Relaxed structures: W(110) on Ta-ended TaN(0001) (tungsten carbide structure)

The metal film is strained to fit the substrate, and the learned potential PET-MAD placed it. DFT then relaxed the substrate's upper half and the film's two nearest planes, with the rest of the film rigid.

The substrate's slab alone (39 N and 39 Ta atoms), relaxed in r2SCAN+rVV10:
78
Lattice="7.3246 -2.5373 0 1.4649 12.6865 0 0 0 27.0561" pbc="T T F"
N 5.861 -1.691 5.5
N 1.466 0.846 5.5
N 4.396 0.846 5.5
N 7.325 0.846 5.5
N 2.931 3.384 5.5
N 5.861 3.384 5.5
N 1.466 5.921 5.5
N 4.396 5.921 5.5
N 7.325 5.921 5.5
N 2.931 8.458 5.5
N 5.861 8.458 5.5
N 1.466 10.995 5.5
N 4.396 10.995 5.5
Ta 0 0 6.539
Ta 2.93 0 6.539
Ta 5.86 0 6.539
Ta 1.465 2.537 6.539
Ta 4.395 2.537 6.539
Ta 7.325 2.537 6.539
Ta 2.93 5.074 6.539
Ta 5.86 5.075 6.539
Ta 1.465 7.612 6.539
Ta 4.395 7.612 6.539
Ta 7.325 7.612 6.539
Ta 2.93 10.149 6.539
Ta 5.86 10.149 6.539
N 5.86 -1.692 8.089
N 1.465 0.846 8.089
N 4.395 0.846 8.089
N 7.325 0.846 8.089
N 2.93 3.383 8.089
N 5.86 3.383 8.089
N 1.465 5.92 8.089
N 4.395 5.92 8.089
N 7.325 5.92 8.089
N 2.93 8.458 8.089
N 5.86 8.458 8.089
N 1.465 10.995 8.089
N 4.395 10.995 8.089
Ta -0.001 0 9.496
Ta 2.929 0 9.496
Ta 5.859 0 9.496
Ta 1.464 2.537 9.496
Ta 4.394 2.537 9.496
Ta 7.324 2.537 9.496
Ta 2.929 5.074 9.496
Ta 5.859 5.074 9.496
Ta 1.464 7.612 9.496
Ta 4.394 7.612 9.496
Ta 7.324 7.612 9.496
Ta 2.929 10.149 9.496
Ta 5.859 10.149 9.496
N 5.859 -1.692 10.913
N 1.465 0.846 10.913
N 4.394 0.846 10.913
N 7.324 0.846 10.913
N 2.929 3.383 10.913
N 5.859 3.383 10.913
N 1.465 5.92 10.913
N 4.394 5.92 10.913
N 7.324 5.92 10.913
N 2.929 8.458 10.913
N 5.859 8.458 10.913
N 1.465 10.995 10.913
N 4.394 10.995 10.913
Ta 2.926 -0.002 12.368
Ta 5.856 -0.003 12.368
Ta 1.461 2.535 12.368
Ta 4.391 2.535 12.368
Ta 7.321 2.535 12.368
Ta 2.926 5.072 12.368
Ta 5.856 5.072 12.368
Ta 1.461 7.609 12.368
Ta 4.391 7.609 12.368
Ta 7.321 7.609 12.368
Ta 2.926 10.147 12.368
Ta 5.856 10.147 12.368
Ta 8.785 10.147 12.368

The strained film alone (56 W atoms), relaxed in r2SCAN+rVV10:
56
Lattice="7.3246 -2.5373 0 1.4649 12.6865 0 0 0 27.0561" pbc="T T F"
W 1.328 0.241 14.705
W 4.049 0.241 14.705
W 6.769 0.241 14.705
W 2.166 2.779 14.705
W 4.886 2.779 14.705
W 7.607 2.779 14.705
W 3.003 5.316 14.705
W 5.723 5.316 14.705
W 1.119 7.853 14.705
W 3.84 7.853 14.705
W 6.56 7.853 14.705
W 1.956 10.39 14.705
W 4.677 10.39 14.705
W 7.397 10.39 14.705
W 4.994 -1.032 16.895
W 0.39 1.506 16.895
W 3.11 1.506 16.895
W 5.831 1.506 16.895
W 1.227 4.043 16.895
W 3.947 4.043 16.895
W 6.668 4.043 16.895
W 2.064 6.58 16.895
W 4.784 6.58 16.895
W 7.505 6.58 16.895
W 2.901 9.117 16.895
W 5.621 9.117 16.895
W 8.342 9.117 16.895
W 3.738 11.655 16.895
W 1.331 0.236 19.164
W 4.052 0.236 19.164
W 6.772 0.236 19.164
W 2.168 2.774 19.164
W 4.889 2.774 19.164
W 7.609 2.774 19.164
W 3.005 5.311 19.164
W 5.726 5.311 19.164
W 1.122 7.848 19.164
W 3.843 7.848 19.164
W 6.563 7.848 19.164
W 1.959 10.386 19.164
W 4.68 10.386 19.164
W 7.4 10.386 19.164
W 4.994 -1.032 21.399
W 0.39 1.505 21.399
W 3.11 1.505 21.399
W 5.831 1.505 21.399
W 1.227 4.042 21.399
W 3.947 4.042 21.399
W 6.668 4.042 21.399
W 2.064 6.58 21.399
W 4.784 6.58 21.399
W 7.505 6.58 21.399
W 2.901 9.117 21.399
W 5.621 9.117 21.399
W 8.342 9.117 21.399
W 3.738 11.654 21.399
